Relaxed surfaces of PdMo2 (C2/m)

Miller indices refer to the conventional cell with roughly a = 4.4 Å, b = 3.1 Å, c = 13.3 Å, beta = 95.8°. A slab's termination, or an adsorbate's site, needn't be the most stable one. Unless it was free, the lattice is the bulk crystal's, which may come from another functional.

A (001) slab (4 Mo and 2 Pd atoms), relaxed in r2SCAN:
6
Lattice="2.723 0 0 -0.9052 2.5681 0 0 0 25.5091" pbc="T T F"
Pd -0.154 2.036 7.314
Mo 1.234 1.054 9.438
Mo -0.557 2.322 11.641
Mo 1.272 1.027 13.868
Mo -0.519 2.295 16.071
Pd 0.869 1.312 18.195

A (001) slab with F added as an adsorbate (1 F, 24 Mo and 12 Pd atoms), relaxed in r2SCAN with the first 18 atoms held:
37
Lattice="3.6355 5.1362 0 -6.3512 2.5681 0 0 0 25.5091" pbc="T T F"
Pd -2.877 2.036 6.064
Pd -0.154 2.036 6.064
Pd -3.782 4.605 6.064
Pd -1.059 4.605 6.064
Pd 1.664 4.605 6.064
Pd -1.965 7.173 6.064
Mo -1.489 1.054 8.188
Mo -5.118 3.622 8.188
Mo -2.395 3.622 8.188
Mo 0.328 3.622 8.188
Mo -3.3 6.19 8.188
Mo -0.577 6.19 8.188
Mo -3.28 2.322 10.391
Mo -0.557 2.322 10.391
Mo -4.185 4.89 10.391
Mo -1.462 4.89 10.391
Mo 1.261 4.89 10.391
Mo -2.368 7.458 10.391
Mo -1.457 1.029 12.618
Mo -5.082 3.594 12.613
Mo -2.366 3.6 12.623
Mo 0.372 3.591 12.625
Mo -3.263 6.165 12.615
Mo -0.539 6.163 12.617
Mo -3.239 2.3 14.838
Mo -0.511 2.301 14.817
Mo -1.43 4.859 14.822
Mo 1.288 4.862 14.828
Mo -2.323 7.427 14.802
Mo -4.162 4.875 14.874
Pd -1.855 1.325 16.925
Pd 0.851 1.296 16.945
Pd -2.766 3.9 16.949
Pd -0.049 3.877 16.938
Pd 2.686 3.912 16.948
Pd -0.947 6.437 16.924
F -0.576 0.407 18.559

A (001) slab with F added as an adsorbate (1 F, 24 Mo and 12 Pd atoms), relaxed in r2SCAN with the first 18 atoms held:
37
Lattice="3.6355 5.1362 0 -6.3512 2.5681 0 0 0 25.5091" pbc="T T F"
Pd -2.877 2.036 6.064
Pd -0.154 2.036 6.064
Pd -3.782 4.605 6.064
Pd -1.059 4.605 6.064
Pd 1.664 4.605 6.064
Pd -1.965 7.173 6.064
Mo -1.489 1.054 8.188
Mo -5.118 3.622 8.188
Mo -2.395 3.622 8.188
Mo 0.328 3.622 8.188
Mo -3.3 6.19 8.188
Mo -0.577 6.19 8.188
Mo -3.28 2.322 10.391
Mo -0.557 2.322 10.391
Mo -4.185 4.89 10.391
Mo -1.462 4.89 10.391
Mo 1.261 4.89 10.391
Mo -2.368 7.458 10.391
Mo -1.452 1.026 12.617
Mo -5.078 3.595 12.615
Mo -2.365 3.597 12.617
Mo 0.368 3.595 12.618
Mo -3.272 6.166 12.619
Mo -0.537 6.163 12.625
Mo -3.255 2.302 14.834
Mo -0.512 2.284 14.782
Mo -4.146 4.885 14.848
Mo -1.413 4.856 14.817
Mo -2.332 7.41 14.827
Mo 1.277 4.892 14.871
Pd 0.868 1.278 16.924
Pd -1.836 1.375 16.948
Pd -0.05 3.825 16.933
Pd -2.762 3.929 16.934
Pd -0.94 6.413 16.935
Pd 2.687 3.924 16.959
F -0.468 2.273 18.572
